Relaxed structures: BiClTe on SnSb2Te4

In the stack, the two sheets are strained by up to about 3% to share a cell.

The stack (Bi7Cl7Sb14Sn7Te35), relaxed in r2SCAN+rVV10:
70
Lattice="11.3361 0 0 -5.6681 9.8174 0 0 0 32.1197" pbc="T T F"
Te 0 0 6.974
Te 7.288 1.403 6.973
Te 3.238 2.804 6.973
Te -0.81 4.208 6.973
Te 6.477 5.61 6.973
Te 2.429 7.012 6.974
Te -1.618 8.415 6.973
Sb 2.431 0.468 8.642
Sb 9.716 1.871 8.642
Sb 5.669 3.272 8.645
Sb 1.621 4.675 8.64
Sb -2.43 6.075 8.641
Sb 4.857 7.48 8.641
Sb 0.808 8.884 8.642
Te 4.86 0.934 10.629
Te 0.809 2.336 10.631
Te 8.096 3.742 10.629
Te 4.048 5.141 10.63
Te 0 6.546 10.632
Te -4.049 7.949 10.632
Te 3.241 9.35 10.631
Sn -0.001 0 12.522
Sn 7.289 1.401 12.531
Sn 3.236 2.808 12.53
Sn -0.807 4.208 12.532
Sn 6.479 5.612 12.529
Sn 2.427 7.011 12.531
Sn -1.618 8.412 12.529
Te 2.427 0.469 14.439
Te 9.714 1.869 14.435
Te 5.668 3.272 14.437
Te 1.617 4.672 14.423
Te -2.429 6.083 14.429
Te 4.862 7.477 14.438
Te 0.814 8.883 14.429
Sb 4.852 0.931 16.402
Sb 0.809 2.334 16.421
Sb 8.102 3.742 16.403
Sb 4.048 5.149 16.413
Sb 0 6.545 16.427
Sb -4.05 7.951 16.42
Sb 3.244 9.346 16.414
Te 0.004 0.006 18.106
Te 7.305 1.415 18.057
Te 3.234 2.782 18.079
Te -0.811 4.225 18.101
Te 6.451 5.613 18.08
Te 2.427 7.01 18.106
Te -1.606 8.402 18.099
Te -0.497 2.495 21.738
Te 0.304 6.715 21.73
Te 4.36 8.118 21.733
Te -2.938 9.527 21.738
Te 6.774 1.099 21.777
Te 3.557 3.926 21.757
Te 7.612 5.307 21.756
Bi 0.31 0.168 23.496
Bi 4.35 1.571 23.512
Bi 8.414 2.973 23.51
Bi 1.117 4.379 23.492
Bi 5.169 5.789 23.503
Bi -2.118 7.185 23.495
Bi 1.931 8.578 23.5
Cl 9.21 0.633 25.1
Cl 1.922 2.045 25.099
Cl 5.983 3.444 25.095
Cl -1.309 4.845 25.098
Cl 2.74 6.24 25.098
Cl 6.794 7.65 25.101
Cl -0.498 9.055 25.099
